Relaxed structures from a DFT study of HCN adsorbed on Ni/Si-terminated NiSi(010) (axes b < a < c)

They can include metastable forms and reference structures, such as a clean host or a free molecule. Learned potentials proposed many of the starting structures, and made any amorphous part.

A slab (CHNNi40Si40), relaxed in rev-vdW-DF2 with the first 32 atoms held:
83
Lattice="11.2008 0 0 -5.6004 10.3126 0 0 0 22.5" pbc="T T F"
Ni 1.742 0.04 6
Ni 7.342 0.04 6
Si -0.473 0.931 6
Si 5.128 0.931 6
Ni 1.058 2.618 6
Ni 6.659 2.618 6
Si 3.273 3.509 6
Si 8.873 3.509 6
Ni 1.742 5.196 6
Ni 7.343 5.196 6
Si -0.473 6.087 6
Si 5.128 6.087 6
Ni 1.058 7.774 6
Ni 6.659 7.774 6
Si -2.328 8.666 6
Si 3.273 8.666 6
Si 2.328 1.647 7.682
Si 7.928 1.647 7.682
Ni -1.058 2.538 7.682
Ni 4.542 2.538 7.682
Si 0.473 4.225 7.682
Si 6.073 4.225 7.682
Ni -1.742 5.117 7.682
Ni 3.858 5.117 7.682
Si -3.273 6.803 7.682
Si 2.328 6.803 7.682
Ni -1.058 7.695 7.682
Ni 4.542 7.695 7.682
Si 0.473 9.382 7.682
Si 6.073 9.382 7.682
Ni -1.742 10.273 7.682
Ni 3.858 10.273 7.682
Si -0.436 0.926 9.333
Si 8.836 3.524 9.314
Ni 7.327 5.214 9.349
Si -0.451 6.111 9.322
Ni 6.644 7.779 9.342
Ni 7.33 0.039 9.392
Ni 1.755 0.051 9.375
Si 5.124 0.929 9.366
Ni 1.082 2.631 9.377
Ni 6.644 2.627 9.351
Si 3.283 3.522 9.359
Ni 1.765 5.207 9.356
Si 5.109 6.08 9.373
Ni 1.06 7.791 9.353
Si -2.333 8.683 9.357
Si 3.262 8.657 9.35
Ni -1.061 2.553 10.926
Ni -1.736 5.143 10.949
Si 7.996 1.668 10.989
Ni 4.543 2.545 11.027
Si 6.071 4.22 11.046
Si 0.435 4.266 10.991
Si -3.278 6.811 11.02
Si 2.333 6.773 11.045
Ni -1.089 7.69 11.016
Ni 4.515 7.67 11.043
Si 6.044 9.346 11.023
Ni 3.872 10.258 10.99
Si 2.37 1.665 11.071
Ni 3.887 5.101 11.119
Si 0.436 9.361 11.065
Ni -1.711 10.288 11.088
Ni 1.694 0.068 12.534
Ni 7.36 0.102 12.497
Ni 0.982 2.687 12.496
Ni 6.812 2.695 12.535
Si -0.423 0.927 12.606
Ni 1.689 5.21 12.574
Ni 7.396 5.218 12.557
Ni 1.036 7.77 12.564
Ni 6.657 7.799 12.585
Si 3.157 8.642 12.649
Si -2.437 8.652 12.638
Si 5.259 1.02 12.7
Si 8.953 3.532 12.673
Si -0.458 6.032 12.686
Si 5.249 6.054 12.699
Si 3.174 3.466 12.751
N 4.495 1.427 14.247
C 3.772 2.484 14.319
H 3.33 2.762 15.294

A slab (CHNNi40Si40), relaxed in rev-vdW-DF2 with the first 32 atoms held:
83
Lattice="11.2008 0 0 -5.6004 10.3126 0 0 0 22.5" pbc="T T F"
Ni 1.742 0.04 6
Ni 7.342 0.04 6
Si -0.473 0.931 6
Si 5.128 0.931 6
Ni 1.058 2.618 6
Ni 6.659 2.618 6
Si 3.273 3.509 6
Si 8.873 3.509 6
Ni 1.742 5.196 6
Ni 7.343 5.196 6
Si -0.473 6.087 6
Si 5.128 6.087 6
Ni 1.058 7.774 6
Ni 6.659 7.774 6
Si -2.328 8.666 6
Si 3.273 8.666 6
Si 2.328 1.647 7.682
Si 7.928 1.647 7.682
Ni -1.058 2.538 7.682
Ni 4.542 2.538 7.682
Si 0.473 4.225 7.682
Si 6.073 4.225 7.682
Ni -1.742 5.117 7.682
Ni 3.858 5.117 7.682
Si -3.273 6.803 7.682
Si 2.328 6.803 7.682
Ni -1.058 7.695 7.682
Ni 4.542 7.695 7.682
Si 0.473 9.382 7.682
Si 6.073 9.382 7.682
Ni -1.742 10.273 7.682
Ni 3.858 10.273 7.682
Si 5.166 0.924 9.331
Ni 1.046 2.625 9.342
Si 3.23 3.522 9.31
Si 5.15 6.118 9.319
Ni 1.04 7.779 9.337
Ni 1.732 0.039 9.388
Ni 7.358 0.054 9.373
Si -0.476 0.926 9.361
Ni 6.681 2.634 9.38
Si 8.884 3.526 9.364
Ni 1.72 5.214 9.354
Ni 7.366 5.208 9.357
Si -0.495 6.074 9.381
Ni 6.665 7.794 9.36
Si -2.335 8.656 9.351
Si 3.267 8.689 9.356
Ni 4.534 2.552 10.918
Ni 3.854 5.149 10.929
Si 2.391 1.667 10.991
Ni -1.06 2.533 11.015
Si 6.016 4.276 10.979
Si -3.262 6.769 11.049
Si 2.32 6.824 11.015
Ni -1.079 7.668 11.044
Ni 4.507 7.702 11.015
Si 0.451 9.346 11.022
Ni -1.724 10.257 10.986
Si 7.959 1.657 11.072
Si 0.475 4.202 11.056
Si 6.038 9.374 11.067
Ni 3.889 10.298 11.097
Ni -1.709 5.091 11.153
Ni 1.772 0.101 12.505
Ni 7.294 0.069 12.546
Ni 6.562 2.694 12.479
Ni 1.81 5.223 12.549
Si 5.174 0.925 12.601
Ni 1.229 2.692 12.555
Ni 7.263 5.217 12.569
Ni 1.064 7.806 12.591
Ni 6.628 7.77 12.553
Si -2.446 8.635 12.643
Si -0.329 1.025 12.702
Si 3.372 3.539 12.674
Si 8.735 3.478 12.743
Si 5.118 6.034 12.679
Si -0.331 6.059 12.697
Si 3.17 8.655 12.654
N 9.36 2.785 14.232
C 10.087 1.739 14.328
H 10.312 1.313 15.323

A slab (CHNNi40Si40), relaxed in rev-vdW-DF2 with the first 32 atoms held:
83
Lattice="11.2008 0 0 -5.6004 10.3126 0 0 0 22.5" pbc="T T F"
Ni 1.742 0.04 6
Ni 7.342 0.04 6
Si -0.473 0.931 6
Si 5.128 0.931 6
Ni 1.058 2.618 6
Ni 6.659 2.618 6
Si 3.273 3.509 6
Si 8.873 3.509 6
Ni 1.742 5.196 6
Ni 7.343 5.196 6
Si -0.473 6.087 6
Si 5.128 6.087 6
Ni 1.058 7.774 6
Ni 6.659 7.774 6
Si -2.328 8.666 6
Si 3.273 8.666 6
Si 2.328 1.647 7.682
Si 7.928 1.647 7.682
Ni -1.058 2.538 7.682
Ni 4.542 2.538 7.682
Si 0.473 4.225 7.682
Si 6.073 4.225 7.682
Ni -1.742 5.117 7.682
Ni 3.858 5.117 7.682
Si -3.273 6.803 7.682
Si 2.328 6.803 7.682
Ni -1.058 7.695 7.682
Ni 4.542 7.695 7.682
Si 0.473 9.382 7.682
Si 6.073 9.382 7.682
Ni -1.742 10.273 7.682
Ni 3.858 10.273 7.682
Si 5.143 0.92 9.34
Ni 6.658 2.629 9.336
Si 3.262 3.531 9.342
Si 8.851 3.52 9.338
Ni 1.053 7.781 9.332
Ni 6.648 7.783 9.347
Si -2.345 8.68 9.343
Si 3.26 8.679 9.336
Ni 1.754 0.06 9.364
Ni 7.345 0.056 9.367
Si -0.457 0.945 9.352
Ni 1.07 2.639 9.403
Ni 1.741 5.206 9.37
Ni 7.328 5.202 9.376
Si -0.484 6.101 9.35
Si 5.13 6.067 9.369
Ni 4.534 2.514 10.95
Ni -1.091 2.555 11.006
Si 0.401 4.272 11.02
Ni -1.768 5.135 11.028
Si -3.292 6.814 11.047
Si 2.349 6.8 11.021
Ni -1.098 7.705 11.009
Ni 4.534 7.703 10.983
Si 0.479 9.329 11.013
Si 6.064 9.381 11.024
Ni 3.879 10.286 11.016
Si 2.378 1.652 11.074
Si 7.922 1.673 11.059
Si 6.072 4.17 11.079
Ni 3.883 5.099 11.095
Ni -1.713 10.279 11.06
Ni 7.388 0.019 12.524
Ni 1.029 2.692 12.491
Ni 1.729 0.074 12.573
Si -0.387 0.938 12.622
Si 5.306 0.862 12.597
Ni 7.326 5.245 12.594
Ni 1.675 5.266 12.552
Ni 1.072 7.787 12.568
Ni 6.649 7.836 12.592
Ni 6.627 2.64 12.741
Si 3.151 3.544 12.717
Si 8.768 3.493 12.653
Si -0.457 6.102 12.692
Si 5.2 6.122 12.651
Si -2.41 8.64 12.684
Si 3.23 8.598 12.672
C 5.298 2.83 14.188
N 4.099 3.245 14.154
H 5.791 2.652 15.165

A slab (CHNNi40Si40), relaxed in rev-vdW-DF2 with the first 32 atoms held:
83
Lattice="11.2008 0 0 -5.6004 10.3126 0 0 0 22.5" pbc="T T F"
Ni 1.742 0.04 6
Ni 7.342 0.04 6
Si -0.473 0.931 6
Si 5.128 0.931 6
Ni 1.058 2.618 6
Ni 6.659 2.618 6
Si 3.273 3.509 6
Si 8.873 3.509 6
Ni 1.742 5.196 6
Ni 7.343 5.196 6
Si -0.473 6.087 6
Si 5.128 6.087 6
Ni 1.058 7.774 6
Ni 6.659 7.774 6
Si -2.328 8.666 6
Si 3.273 8.666 6
Si 2.328 1.647 7.682
Si 7.928 1.647 7.682
Ni -1.058 2.538 7.682
Ni 4.542 2.538 7.682
Si 0.473 4.225 7.682
Si 6.073 4.225 7.682
Ni -1.742 5.117 7.682
Ni 3.858 5.117 7.682
Si -3.273 6.803 7.682
Si 2.328 6.803 7.682
Ni -1.058 7.695 7.682
Ni 4.542 7.695 7.682
Si 0.473 9.382 7.682
Si 6.073 9.382 7.682
Ni -1.742 10.273 7.682
Ni 3.858 10.273 7.682
Ni 1.745 5.19 9.334
Si -0.45 6.095 9.326
Si 5.169 6.08 9.327
Ni 1.046 7.794 9.344
Si 3.247 8.71 9.319
Ni 1.751 0.058 9.355
Ni 7.34 0.061 9.398
Si 5.134 0.949 9.355
Si -0.486 0.953 9.381
Ni 1.054 2.632 9.373
Ni 6.664 2.625 9.37
Si 3.273 3.506 9.358
Si 8.864 3.48 9.359
Ni 7.347 5.193 9.364
Ni 6.673 7.794 9.353
Si -2.313 8.679 9.363
Ni -1.752 5.114 10.941
Si 2.343 6.761 10.945
Ni 4.528 7.719 10.909
Si 2.349 1.657 11.041
Ni 3.904 5.126 11.011
Si -3.233 6.806 11.017
Ni -1.037 7.662 11.038
Si 6.069 9.394 11.018
Ni -1.705 10.292 11.034
Si 7.928 1.645 11.097
Ni -1.097 2.564 11.101
Ni 4.532 2.553 11.059
Si 6.06 4.226 11.05
Si 0.475 4.253 11.058
Si 0.466 9.343 11.073
Ni 3.896 10.28 11.096
Ni 6.713 7.841 12.508
Ni 1.77 0.073 12.555
Ni 1.085 2.689 12.579
Ni 6.66 2.69 12.618
Si 3.18 3.553 12.646
Ni 7.209 5.319 12.604
Ni 1.11 7.663 12.591
Ni 1.782 10.291 12.59
Si -0.33 0.943 12.679
Si 5.272 0.899 12.656
Si 8.759 3.632 12.704
Si -0.517 5.976 12.692
Si 5.005 6.341 12.738
Si 3.271 8.55 12.709
Si -2.363 8.655 12.669
Ni 1.734 5.295 12.756
N 3.776 7.158 13.793
C 2.432 6.712 13.868
H 1.946 6.943 14.835
